Relaxed structures from a DFT study of Al at the coincidence interface of Cu(111) with Al-terminated wurtzite AlN(0001)

They can include metastable forms and reference structures, such as a clean host or a free molecule. Learned potentials proposed many of the starting structures, and made any amorphous part.

A periodic cell (Al37Cu90N36), relaxed in r2SCAN with the first 31 atoms held:
163
Lattice="8.849 2.1896 0 -6.3207 6.5687 0 0 0 24.834" pbc="T T T"
Al -0.415 1.695 21.163
Al 2.532 2.424 21.188
Al 5.483 3.158 21.188
Al -2.521 3.887 21.188
Al 0.422 4.62 21.188
Al 3.372 5.347 21.188
Al -4.635 6.074 21.163
Al -1.684 6.802 21.188
Al 1.267 7.54 21.163
N 2.532 8.752 21.696
N -2.098 2.185 21.773
N 0.848 2.913 21.769
N 1.684 5.836 21.773
N 4.638 6.561 21.769
N -3.369 7.286 21.773
N -0.419 8.024 21.769
N 3.796 3.643 21.854
N -1.261 5.103 21.875
Cu 6.308 2.039 23.657
Cu -1.423 2.164 23.677
Cu 3.806 2.225 23.672
Cu 1.15 2.269 23.657
Cu 2.563 4.343 23.672
Cu 5.019 4.361 23.672
Cu 1.365 6.432 23.677
Cu 3.929 6.621 23.657
Cu -3.725 6.712 23.677
Cu 2.532 8.752 23.653
Cu -0.07 4.348 23.751
Cu -2.51 4.449 23.751
Cu -1.202 6.512 23.751
Cu 5.039 1.446 0.899
Cu -0.022 1.454 0.856
Cu 2.498 1.488 0.881
Cu -1.275 3.622 0.938
Cu 3.792 3.643 0.903
Cu 6.306 3.6 0.882
Cu 1.266 3.662 0.901
Cu 0.024 5.834 0.937
Cu 2.574 5.84 0.881
Cu 5.072 5.82 0.899
Cu -5.046 5.852 0.855
Cu -2.542 5.853 0.936
Cu 1.275 8.003 0.855
Cu 1.258 0.718 2.947
Cu 7.582 2.908 2.946
Cu 2.525 7.29 2.943
Cu -2.536 2.901 2.975
Cu -0.001 2.905 2.97
Cu 2.523 2.909 2.964
Cu 5.049 2.91 2.963
Cu -3.801 5.094 2.965
Cu -1.268 5.099 2.985
Cu 1.266 5.1 2.972
Cu 3.788 5.097 2.963
Cu -2.537 7.294 2.972
Cu -0.005 7.295 2.966
Cu -1.278 2.18 5.028
Cu 1.257 2.171 5.021
Cu 3.786 2.178 5.024
Cu 6.306 2.185 5.017
Cu -2.539 4.369 5.042
Cu -0.011 4.364 5.043
Cu 2.514 4.357 5.021
Cu 5.038 4.371 5.026
Cu -3.795 6.556 5.02
Cu -1.271 6.557 5.041
Cu 1.25 6.554 5.018
Cu 3.778 6.554 5.014
Cu 2.518 8.746 5.003
Cu -0.018 1.449 7.073
Cu 2.524 1.443 7.082
Cu 5.04 1.448 7.096
Cu -1.283 3.637 7.12
Cu 1.25 3.624 7.096
Cu 3.773 3.631 7.082
Cu 6.291 3.643 7.083
Cu -5.063 5.823 7.061
Cu -2.534 5.825 7.118
Cu -0.018 5.816 7.114
Cu 2.509 5.806 7.069
Cu 5.041 5.823 7.096
Cu 1.237 8.016 7.058
Cu 1.258 0.722 9.114
Cu 2.52 2.903 9.149
Cu 5.026 2.912 9.148
Cu 7.548 2.924 9.112
Al 2.497 7.272 9.116
Cu -2.556 2.909 9.175
Cu -0.013 2.908 9.159
Cu -3.801 5.083 9.165
Cu -1.284 5.092 9.225
Cu 1.239 5.071 9.174
Cu 3.772 5.072 9.15
Cu -2.549 7.287 9.176
Cu -0.046 7.286 9.161
Cu 8.823 2.202 11.137
Cu -1.266 2.184 11.214
Cu 1.252 2.163 11.2
Cu 6.306 2.199 11.204
Cu -3.829 6.536 11.228
Cu 3.745 6.548 11.223
Cu 1.212 6.572 11.233
Cu 3.774 2.172 11.277
Cu -2.564 4.353 11.336
Cu -0.017 4.364 11.328
Cu 2.495 4.359 11.289
Cu 5.036 4.371 11.279
Cu -1.299 6.564 11.331
Al 2.97 0.738 13.6
Al 0.839 2.913 13.596
Al 3.8 3.639 13.579
Al -4.195 4.378 13.603
Al 6.729 4.371 13.599
Al -1.255 5.1 13.601
Al 1.706 5.81 13.601
Al -0.41 8.004 13.599
Al 2.538 8.746 13.626
N -0.426 1.695 14.247
N 2.531 2.431 14.249
N 5.482 3.143 14.247
N 1.276 7.519 14.25
N -2.518 3.886 14.257
N 0.428 4.611 14.256
N 3.391 5.343 14.252
N -4.617 6.082 14.25
N -1.675 6.8 14.257
Al -0.419 1.697 16.155
Al 2.535 2.426 16.151
Al 5.483 3.153 16.151
Al -2.523 3.886 16.158
Al 0.427 4.611 16.157
Al 3.38 5.343 16.153
Al -4.624 6.076 16.157
Al -1.677 6.804 16.157
Al 1.271 7.528 16.156
N 0.85 2.91 16.768
N 3.799 3.64 16.766
N 6.743 4.372 16.768
N -1.257 5.101 16.77
N 1.693 5.824 16.768
N 4.641 6.56 16.769
N -3.36 7.294 16.769
N -0.415 8.021 16.769
N 2.535 8.749 16.758
Al 0.85 2.913 18.669
Al 3.798 3.642 18.662
Al 6.745 4.375 18.669
Al -1.259 5.102 18.665
Al 1.689 5.828 18.669
Al 4.64 6.559 18.67
Al -3.362 7.292 18.669
Al -0.418 8.023 18.67
Al 2.533 8.751 18.663
N -0.418 1.7 19.26
N 2.539 2.428 19.286
N 5.477 3.159 19.285
N -2.52 3.89 19.287
N 0.421 4.615 19.287
N 3.375 5.338 19.285
N -4.626 6.074 19.26
N -1.678 6.8 19.287
N 1.266 7.532 19.26

A periodic cell (Al37Cu90N36), relaxed in r2SCAN with the first 31 atoms held:
163
Lattice="8.849 2.1896 0 -6.3207 6.5687 0 0 0 24.834" pbc="T T T"
Al -0.415 1.695 21.163
Al 2.532 2.424 21.188
Al 5.483 3.158 21.188
Al -2.521 3.887 21.188
Al 0.422 4.62 21.188
Al 3.372 5.347 21.188
Al -4.635 6.074 21.163
Al -1.684 6.802 21.188
Al 1.267 7.54 21.163
N 2.532 8.752 21.696
N -2.098 2.185 21.773
N 0.848 2.913 21.769
N 1.684 5.836 21.773
N 4.638 6.561 21.769
N -3.369 7.286 21.773
N -0.419 8.024 21.769
N 3.796 3.643 21.854
N -1.261 5.103 21.875
Cu 6.308 2.039 23.657
Cu -1.423 2.164 23.677
Cu 3.806 2.225 23.672
Cu 1.15 2.269 23.657
Cu 2.563 4.343 23.672
Cu 5.019 4.361 23.672
Cu 1.365 6.432 23.677
Cu 3.929 6.621 23.657
Cu -3.725 6.712 23.677
Cu 2.532 8.752 23.653
Cu -0.07 4.348 23.751
Cu -2.51 4.449 23.751
Cu -1.202 6.512 23.751
Cu 5.038 1.442 0.898
Cu -0.023 1.45 0.854
Cu 2.496 1.486 0.88
Cu -1.276 3.618 0.933
Cu 3.792 3.64 0.902
Cu 6.306 3.595 0.88
Cu 1.266 3.661 0.898
Cu -5.047 5.849 0.854
Cu 0.023 5.831 0.935
Cu 2.573 5.838 0.882
Cu 5.072 5.818 0.897
Cu -2.544 5.85 0.933
Cu 1.276 7.999 0.856
Cu 1.255 0.713 2.945
Cu 7.583 2.901 2.945
Cu -2.536 2.893 2.967
Cu -0.001 2.902 2.96
Cu 2.522 2.907 2.96
Cu 5.051 2.903 2.959
Cu -3.804 5.088 2.962
Cu -1.272 5.092 2.977
Cu 1.266 5.096 2.971
Cu 3.789 5.093 2.961
Cu -2.541 7.288 2.968
Cu -0.006 7.287 2.963
Cu 2.524 7.285 2.95
Cu -1.272 2.172 5.016
Cu 1.256 2.17 5.009
Cu 3.785 2.171 5.013
Cu 6.312 2.172 5.011
Cu -2.544 4.355 5.029
Cu -0.016 4.359 5.031
Cu 2.515 4.358 5.019
Cu 5.043 4.361 5.019
Cu -3.804 6.545 5.015
Cu -1.276 6.546 5.028
Cu 1.248 6.546 5.025
Cu 3.777 6.544 5.021
Cu 2.518 8.738 5.012
Cu -0.012 1.44 7.07
Cu 2.516 1.433 7.058
Cu 5.043 1.434 7.067
Cu -1.289 3.626 7.104
Cu 1.243 3.626 7.079
Cu 3.774 3.626 7.065
Cu 6.305 3.631 7.067
Cu -5.07 5.806 7.076
Cu -2.544 5.802 7.094
Cu -0.024 5.807 7.107
Cu 2.506 5.804 7.082
Cu 5.035 5.808 7.097
Cu 1.244 8.002 7.073
Cu 1.254 0.698 9.107
Cu -0.024 2.902 9.142
Cu 2.502 2.894 9.109
Cu 5.04 2.905 9.105
Cu 7.564 2.902 9.106
Cu 3.76 5.07 9.148
Cu -2.545 7.257 9.119
Cu -0.032 7.271 9.147
Cu 2.498 7.258 9.113
Cu -2.561 2.892 9.167
Cu -3.816 5.068 9.163
Cu -1.293 5.078 9.21
Cu 1.238 5.072 9.166
Cu 2.503 8.726 11.12
Cu 1.216 2.141 11.183
Cu -1.289 2.155 11.201
Al 3.775 2.158 11.159
Cu 6.317 2.17 11.191
Cu -3.821 6.534 11.236
Cu 1.238 6.545 11.21
Cu 3.745 6.548 11.209
Cu -2.561 4.348 11.326
Cu -0.019 4.339 11.316
Cu 2.489 4.343 11.294
Cu 5.029 4.368 11.29
Cu -1.274 6.539 11.322
Al 0.843 2.92 13.585
Al 3.801 3.666 13.624
Al -4.197 4.383 13.593
Al 6.729 4.375 13.594
Al -1.255 5.101 13.598
Al 1.703 5.816 13.593
Al -6.314 6.564 13.613
Al -3.359 7.295 13.636
Al -0.41 8.008 13.603
N -0.423 1.702 14.24
N 1.276 7.526 14.245
N 2.534 2.435 14.251
N 5.484 3.148 14.255
N -2.521 3.89 14.255
N 0.429 4.615 14.254
N 3.385 5.362 14.265
N -4.628 6.08 14.257
N -1.674 6.801 14.264
Al -0.418 1.7 16.15
Al 2.534 2.43 16.155
Al 5.486 3.156 16.156
Al -2.524 3.889 16.156
Al 0.428 4.614 16.155
Al 3.378 5.352 16.162
Al -4.628 6.077 16.163
Al -1.675 6.805 16.163
Al 1.271 7.532 16.154
N -2.104 2.186 16.767
N 0.85 2.913 16.768
N 3.799 3.645 16.766
N -4.206 4.374 16.775
N -1.257 5.101 16.771
N 1.69 5.829 16.771
N -6.317 6.564 16.759
N -3.361 7.296 16.768
N -0.415 8.024 16.77
Al -2.103 2.187 18.669
Al 0.849 2.915 18.669
Al 3.797 3.644 18.663
Al -1.259 5.102 18.666
Al 1.688 5.83 18.671
Al -6.317 6.564 18.664
Al 4.641 6.561 18.674
Al -3.363 7.293 18.67
Al -0.418 8.024 18.671
N -0.418 1.702 19.261
N 2.539 2.43 19.285
N 5.478 3.162 19.285
N -2.52 3.892 19.288
N 0.42 4.616 19.288
N 3.375 5.34 19.286
N -4.627 6.076 19.26
N -1.678 6.801 19.287
N 1.266 7.534 19.261
